Relaxed surfaces of LaCu4Zn2 (Pnma)

Miller indices refer to the conventional cell with roughly a = 8.2 Å, b = 5.2 Å, c = 10.2 Å. A slab's termination, or an adsorbate's site, needn't be the most stable one. Unless it was free, the lattice is the bulk crystal's, which may come from another functional.

A (213) slab (80 Cu, 20 La and 40 Zn atoms), relaxed in r2SCAN+rVV10:
140
Lattice="13.0804 0 0 -1.1097 14.0481 0 0 0 28.7507" pbc="T T F"
Zn 10.696 12.912 7.962
Cu 12.347 1.025 8.976
Cu 11.792 10.882 8.968
Zn 6.448 8.483 9.129
Cu 2.464 13.154 9.341
Cu 9.055 7.425 9.396
Zn 6.077 4.379 9.502
La 8.913 10.877 9.529
La 3.033 3.832 9.578
Cu 11.309 6.587 9.567
Cu 4.66 6.652 9.583
Zn 4.663 1.221 9.748
Cu 10.642 2.578 9.697
Cu 0.179 3.091 9.677
Cu 0.539 5.572 9.726
La 7.736 1.743 9.753
Zn 9.18 4.86 9.838
La 0.752 8.804 9.825
Zn 1.588 0.628 9.908
Zn 5.834 10.921 9.921
Cu 9.24 14.004 9.869
Cu 4.803 13.103 10.048
Cu 0.653 11.901 10.217
Cu 11.528 13.004 10.232
Cu 7.05 6.434 10.347
Cu 10.871 8.84 10.363
Zn 3.094 11.051 10.692
Cu 11.578 4.52 10.834
Cu 7.148 12.915 10.894
Cu 7.936 8.64 11.147
Zn 2.568 6.444 11.203
Cu 11.715 10.862 11.421
Cu 5.029 5.33 11.589
Cu 7.337 4.376 11.675
Zn -0.342 6.653 11.658
Cu 9.632 3.316 11.817
Cu 0.757 4.368 11.818
La 5.037 8.627 11.83
Cu 9.395 0.804 11.934
Zn 2.127 2.214 11.948
Zn 5.19 2.662 11.892
Cu 6.532 0.376 12.005
La 12.257 1.568 11.968
Zn 9.652 12.557 12.124
Cu 5.181 11.83 12.181
La 2.611 13.73 12.237
La 9.784 6.742 12.26
Cu 7.455 10.81 12.272
Zn -0.306 12.999 12.304
Cu 9.756 9.849 12.443
Cu 0.932 10.786 12.395
Zn 2.116 8.651 12.492
Cu 3.086 4.315 12.722
Cu 6.908 6.557 12.852
Zn 12.269 8.816 12.92
Cu 7.619 2.287 13.018
Cu 3.215 10.763 13.36
Zn 11.692 4.279 13.547
Cu 3.929 6.483 13.479
Cu 7.737 8.744 13.662
Zn 8.717 4.379 13.84
Cu 9.886 2.178 14.042
Cu 1.081 3.191 14.004
Cu 3.376 2.244 14.091
Cu 5.666 1.213 14.159
La 7.167 13.461 14.151
La 1.118 6.434 14.273
Cu 4.377 12.69 14.347
Zn 10.12 14.036 14.296
Zn 1.194 0.475 14.361
Zn 5.677 10.39 14.39
Cu 1.384 12.222 14.403
La 5.753 4.431 14.478
Zn 8.721 10.876 14.455
Cu 1.205 9.652 14.592
La 11.675 11.452 14.6
Cu 5.789 7.674 14.747
Cu 3.495 8.621 14.66
Cu 10.065 8.687 14.709
Zn 11.234 6.486 14.911
Cu 12.214 2.12 15.089
Zn 8.259 6.585 15.204
Cu 2.942 4.382 15.272
Cu 3.655 0.101 15.39
Cu 12.333 8.577 15.733
Zn 7.682 2.048 15.831
Cu -0.037 4.307 15.898
Cu 3.785 6.549 16.028
Cu 10.195 1.016 16.308
Zn 4.754 2.213 16.259
Cu 5.938 0.079 16.356
Zn 6.067 11.913 16.447
Cu 12.496 0.055 16.478
La 10.168 4.122 16.491
La 3.15 11.183 16.514
Zn 9.19 12.355 16.627
Cu 0.58 13.083 16.57
Cu 0.339 10.488 16.746
Zn 4.744 8.65 16.803
La 7.694 9.297 16.783
Cu 10.556 10.061 16.816
La 1.834 2.238 16.92
Cu 6.114 6.496 16.933
Cu 10.319 7.548 16.934
Zn 1.681 8.202 16.859
Zn 7.212 4.212 17.093
Cu -0.466 6.489 17.075
Cu 1.841 5.535 17.162
Cu 8.236 0.002 17.33
Zn 4.303 4.421 17.548
Cu 12.015 2.225 17.603
Cu 8.374 6.345 17.917
Cu 11.693 11.998 17.856
Zn 2.667 13.861 18.058
Cu 9.08 2.024 18.387
Cu -0.18 4.431 18.403
Cu 7.313 11.908 18.518
Cu 5.108 13.011 18.534
Cu 0.958 11.809 18.702
Zn 5.283 10.236 18.842
Zn -0.073 13.991 18.83
La 6.119 2.061 18.926
Zn 10.771 6.004 18.912
Cu 9.601 10.908 18.882
Cu 6.331 5.292 19.024
La 12.215 9.122 18.997
Zn 2.208 9.644 19.002
Cu 6.692 7.774 19.073
Cu 9.31 8.287 19.054
Cu 2.211 4.213 19.167
Cu 8.642 4.278 19.184
Zn 0.794 6.486 19.249
La 3.838 7.032 19.173
La 9.928 14.035 19.222
Cu 10.896 3.439 19.354
Cu 3.297 11.758 19.409
Zn 0.422 2.381 19.622
Cu 7.605 9.84 19.774
Cu 7.049 14.031 19.783
Zn 8.146 12.001 20.789

A (211) slab (64 Cu, 16 La and 32 Zn atoms), relaxed in r2SCAN+rVV10 with the first 40 atoms held:
112
Lattice="11.4835 0 0 -4.5451 12.2654 0 0 0 27.561" pbc="T T F"
Cu 9.731 2.455 11.724
La 2.351 10.873 11.729
La -3.391 10.85 11.755
Zn 5.332 1.165 11.98
Zn 3.877 3.891 12.124
Cu 2.863 1.316 12.159
Cu 9.742 0.029 12.259
Cu 7.484 6.167 12.264
Cu 0.42 1.294 12.454
Cu 1.717 7.866 12.532
Cu 5.221 9.838 12.84
Cu -0.42 4.145 12.917
Cu 1.742 5.41 13.113
Cu -0.545 11.537 13.108
Zn 7.606 1.548 13.248
Cu 8.621 4.123 13.213
Zn 6.151 4.274 13.391
Cu 1.752 2.984 13.648
La 4.587 6.831 13.642
La -1.155 6.854 13.616
Zn 7.346 8.426 13.913
Cu 0.606 9.534 14.02
Cu 3.049 9.243 14.076
Zn -1.863 9.729 14.15
Zn 6.529 11.389 14.268
Cu 1.617 11.874 14.343
Cu 4.059 11.583 14.398
Zn 1.865 0.426 14.505
La 4.624 2.021 14.776
La 10.366 1.998 14.802
Cu 7.459 5.868 14.771
Zn 3.06 4.578 15.027
Cu 0.59 4.73 15.206
Zn 1.604 7.304 15.171
Cu 7.469 3.443 15.306
Cu 5.211 9.581 15.31
Cu 9.631 4.708 15.501
Cu -0.556 11.28 15.578
Cu 7.494 0.986 15.887
Cu -2.693 7.558 15.964
Zn -0.288 4.426 8.036
Cu 7.591 2.446 8.127
Zn 2.7 2.817 8.112
Zn 0.331 1.702 8.187
Cu 5.202 2.744 8.197
Cu 6.324 4.855 8.349
Cu 8.747 4.763 8.526
Zn 1.809 5.879 8.713
La -1.118 7.468 8.676
La 4.793 7.518 8.712
Zn 2.992 10.286 8.92
Cu 7.29 11.288 8.853
Zn 5.978 0.512 9.213
Cu 9.796 2.73 9.196
Cu 7.541 8.961 9.329
Cu 0.574 10.221 9.296
Cu -1.91 10.377 9.27
Cu 3.987 4.527 9.386
Cu 2.019 0.632 9.607
Zn 8.565 0.56 9.697
Cu 7.499 6.472 9.759
Cu 1.803 8.172 9.902
Cu 4 2.04 10.12
Cu 10.925 0.753 10.249
Zn 5.302 10.44 10.222
La 1.131 3.448 10.622
Cu -0.55 11.857 10.631
La 6.985 3.344 10.67
Zn -1.837 5.084 10.928
Cu 5.341 5.813 10.997
Cu 2.917 6.167 10.987
Zn 0.408 6.399 11.07
Zn -2.641 7.92 11.223
Cu 3.904 8.446 11.282
Cu 6.334 8.158 11.354
Zn -0.415 9.227 11.457
Cu 1.742 2.72 16.121
Zn 5.361 4.971 16.2
Cu -0.511 8.836 16.212
Cu 6.363 7.516 16.266
Zn 3.872 7.659 16.402
Cu -0.47 6.448 16.635
La 2.256 10.222 16.639
La -3.404 10.269 16.691
Zn 5.099 11.845 16.88
Cu 2.884 0.682 17.023
Cu 5.322 0.424 17.114
Zn 0.405 0.895 17.068
Zn 8.772 2.527 17.339
Cu 3.875 3 17.369
Cu 6.324 2.69 17.461
Zn -0.418 3.779 17.528
Cu 5.247 9.265 17.77
La 8.05 5.415 17.945
La 2.292 5.463 17.894
Cu -1.744 7.998 18.213
Zn -0.594 10.711 18.187
Cu 7.476 0.688 18.395
Cu 5.169 6.879 18.35
Cu 1.676 2.389 18.53
Zn 0.638 8.246 18.57
Cu 7.297 8.248 18.635
Cu 5.179 4.497 18.674
Cu -0.504 5.949 18.968
Zn 3.202 8.489 19.011
Cu 4.139 10.95 19.073
Cu -2.903 12.213 19.09
Cu 6.601 10.69 19.204
Cu -2.562 9.88 19.486
Zn 1.719 10.963 19.463
La 10.387 1.326 19.561
La 4.359 1.355 19.616

A (113) slab (64 Cu, 16 La and 32 Zn atoms), relaxed in r2SCAN+rVV10:
112
Lattice="9.6336 0 0 -1.5068 16.5711 0 0 0 26.3631" pbc="T T F"
Cu 4.547 0.558 8.01
Zn 1.209 13.387 8.089
Cu 4.094 2.978 8.162
Cu 3.169 11.794 8.391
Cu 3.724 6.968 8.536
Cu 6.438 14.493 8.51
La 1.691 1.506 8.682
La 5.683 10.039 8.677
Cu -0.761 14.849 8.745
Zn 2.301 4.825 8.874
Cu 1.411 7.39 8.922
Zn 9.249 3.845 9.034
Zn 8.641 0.129 9.052
Cu 1.679 15.435 9.248
Cu 4.901 4.994 9.34
Zn 8.378 7.773 9.323
Zn 7.721 12.51 9.419
La 0.779 10.629 9.531
Cu 5.08 12.87 9.548
La 6.592 2.332 9.601
Zn 4.282 15.445 9.627
Cu 7.312 5.4 9.716
Cu 3.208 8.993 9.755
Zn 5.788 7.261 9.859
Cu 0.087 5.855 10.225
Cu 2.728 13.362 10.154
Cu 4.128 0.84 10.307
Cu 3.622 3.296 10.53
Cu 0.294 13.606 10.511
Zn 7.812 9.834 10.797
Cu 3.7 11.159 10.804
Cu -0.121 16.14 10.796
Cu 1.181 3.716 10.984
Cu 0.581 8.116 11.046
Zn 9.236 1.449 11.325
La 3.056 6.545 11.372
Cu 6.136 11.541 11.373
La 7.026 14.783 11.413
Cu 8.419 4.067 11.488
Zn 5.742 4.479 11.809
Zn 5.088 9.077 11.77
Cu -1.052 11.977 11.836
Zn 6.405 0.303 11.857
Cu 2.237 1.613 11.856
Zn 4.42 13.377 11.903
Cu 2.405 9.517 12.098
Zn 1.612 12.112 12.268
Cu 4.63 2.037 12.417
La 7.758 7.202 12.387
La 2.278 15.503 12.395
Cu 0.587 5.52 12.633
Cu 0.025 9.88 12.641
Cu 7.109 2.426 12.818
Zn 2.984 3.863 12.808
Cu -0.172 14.004 12.893
Cu 7.228 10.248 13.191
Cu -0.608 16.511 13.173
Cu 1.018 7.762 13.545
Cu 6.792 12.755 13.47
Zn 5.143 6.325 13.555
Cu 8.101 0.308 13.722
Cu 7.54 4.668 13.73
Cu 3.497 8.151 13.946
La 0.369 2.986 13.976
La 4.342 11.256 13.968
Zn 5.008 14.647 14.095
Cu 5.721 0.671 14.265
Cu 5.89 8.575 14.508
Zn 1.722 9.885 14.506
Zn 2.201 13.382 14.46
Cu 7.672 14.782 14.528
Zn 3.039 1.111 14.593
Zn 2.385 5.709 14.554
Cu -0.292 6.121 14.875
La -0.405 11.976 14.95
La 5.071 3.643 14.991
Zn 8.524 8.739 15.038
Cu 0.484 15.218 14.99
Cu 7.545 2.073 15.317
Cu 6.946 6.472 15.379
Zn 0.315 0.354 15.566
Cu 6.741 10.619 15.567
Cu 2.92 15.6 15.559
Cu 4.504 6.892 15.833
Cu 6.326 13.153 15.852
Cu 8.04 4.333 16.138
Cu 3.999 9.348 16.056
Cu 3.892 13.397 16.209
Zn 2.339 2.927 16.504
Cu 4.919 1.195 16.608
Cu 0.815 4.788 16.647
Zn 2.338 11.314 16.736
La 1.535 7.856 16.762
Cu 1.54 13.889 16.815
La 5.841 16.13 16.832
Zn -1.101 14.249 16.944
Zn 9.382 2.415 17.04
Cu 3.226 5.194 17.023
Cu 4.941 11.324 17.115
Zn 8.511 6.343 17.329
Zn -0.514 10.059 17.311
Cu 6.715 2.798 17.441
Zn 5.826 5.363 17.489
Cu 7.381 11.91 17.618
La 2.444 0.149 17.686
La 6.436 8.682 17.681
Cu 4.403 3.22 17.827
Cu 0.183 12.266 17.853
Cu 3.451 14.965 17.973
Cu 4.033 7.211 18.201
Zn 5.411 13.373 18.274
Cu 3.58 9.63 18.353

A (311) slab (80 Cu, 20 La and 40 Zn atoms), relaxed in r2SCAN+rVV10:
140
Lattice="11.4835 0 0 4.6658 15.9719 0 0 0 28.1277" pbc="T T F"
Zn 14.645 12.995 8.175
Cu 10.934 11.12 8.327
Cu 13.174 7.172 8.683
Cu 9.591 1.539 8.764
Zn 5.302 0.735 8.993
Zn 6.715 10.65 9.142
La 11.761 13.986 9.15
Cu 0.432 0.862 9.239
Cu 13.221 11.269 9.213
La 6.009 13.882 9.186
Cu 11.161 3.365 9.257
Zn 9.449 9.421 9.298
Cu 2.874 0.666 9.392
Cu 1.606 4.928 9.437
La 10.271 6.313 9.405
Cu 2.991 9.062 9.355
Cu 11.974 9.132 9.408
Zn 8.893 12.235 9.432
Cu 14.661 15.257 9.433
Zn 6.35 3.446 9.514
La 4.573 6.283 9.521
Cu 4.289 11.177 9.495
Cu 8.754 3.605 9.706
Zn 7.343 7.985 9.761
Zn 7.594 1.098 10.209
Cu 1.755 2.604 10.309
Cu 8.814 14.752 10.256
Cu 5.188 9.181 10.513
Cu 7.369 5.523 10.631
Cu 14.489 12.998 10.607
Cu 10.96 11.05 10.68
Zn 13.007 7.083 11.116
Zn 3.031 4.432 11.37
Cu 11.995 4.5 11.527
La 10.378 1.758 11.563
La 4.636 1.883 11.614
Cu 10.869 8.731 11.571
Zn 4.362 14.749 11.626
Cu 10.888 15.321 11.557
Zn 1.881 0.187 11.667
Cu 8.777 7.348 11.719
Cu 9.88 13.024 11.708
Cu 13.349 15.065 11.656
Cu 7.445 3.335 11.815
Cu 9.56 4.66 11.765
Cu 12.305 12.757 11.75
Zn 7.4 13.236 11.752
La 8.053 10.268 11.918
La 13.873 10.254 11.925
Zn 5.127 11.944 11.869
Cu 6.307 7.427 11.995
Zn 3.87 7.614 12.136
Zn 5.281 5.019 12.514
Cu 10.947 6.469 12.582
Cu 7.504 1.007 12.835
Cu 1.732 2.725 12.808
Cu 8.706 14.99 12.848
Cu 5.203 9.511 13.107
Cu 14.422 13.291 13.057
Zn 10.862 10.996 13.268
Zn 12.255 8.307 13.622
Cu 9.784 8.463 13.812
Zn 11.036 4.104 13.944
La 8.007 5.683 13.93
Cu 8.697 12.652 13.906
Zn 8.804 2.778 13.954
Cu 3.865 3.299 13.988
La 2.311 5.75 13.981
Cu 5.346 0.632 14.14
Cu 2.905 0.919 14.077
Cu 6.306 3.013 14.051
Cu 7.361 8.496 14.073
Cu 6.516 11.407 14.055
La 11.566 14.154 14.146
Zn 0.407 1.154 14.173
Cu 5.179 7.252 14.222
La 5.869 14.22 14.198
Zn 14.325 15.8 14.184
Cu 4.092 11.44 14.316
Zn 13.106 11.597 14.506
Zn 3.015 8.908 14.86
Cu 8.674 10.392 15.02
Cu 10.938 6.612 15.071
Cu 7.479 1.207 15.32
Cu 1.706 2.925 15.293
Cu 5.171 4.914 15.28
Cu 14.414 13.434 15.545
Zn 8.596 14.885 15.613
Zn 10.007 12.29 15.991
Cu 7.57 12.477 16.132
La 5.824 9.635 16.21
La 11.488 9.65 16.202
Cu 1.766 0.596 16.313
Zn 8.75 7.959 16.258
Zn 6.476 6.668 16.376
Cu 3.997 6.88 16.42
Cu 13.055 7.147 16.377
Cu 5.099 12.556 16.409
Cu 15.801 15.244 16.362
La 4.575 2.049 16.513
Zn 7.33 3.745 16.461
Cu 12.011 4.839 16.472
Zn 9.515 5.154 16.502
La 10.316 2.174 16.565
Cu 2.989 4.582 16.571
Cu 14.491 11.173 16.557
Cu 13.365 15.403 16.601
Zn 10.845 15.472 16.758
Zn 12.353 12.821 17.012
Cu 2.916 8.853 17.448
Cu 10.871 6.905 17.52
Cu 6.508 14.381 17.497
Cu 8.688 10.723 17.615
Cu 7.456 1.328 17.819
Zn 1.617 2.834 17.918
Cu 5.063 5.151 17.872
Cu 0.457 0.327 18.421
Zn 6.534 11.919 18.367
Zn 2.861 0.485 18.613
Cu 9.587 8.727 18.633
La 9.304 13.621 18.606
Cu 6.337 3.265 18.736
Cu 10.699 4.647 18.695
Zn 4.984 7.669 18.696
Cu 13.386 10.772 18.72
La 15.089 13.591 18.723
Cu 12.271 14.975 18.691
Zn 4.427 10.483 18.83
Cu 10.886 10.842 18.773
Cu 9.533 0.566 18.87
Cu 8.779 3.07 18.888
La 7.868 6.022 18.942
Cu 12.139 8.635 18.915
La 2.115 5.918 18.978
Zn 7.162 9.254 18.986
Zn 3.909 3.196 19.135
Cu 11.104 2.393 19.364
Cu 12.186 12.732 19.444
Cu 2.943 8.783 19.801
Zn 10.716 6.909 19.953
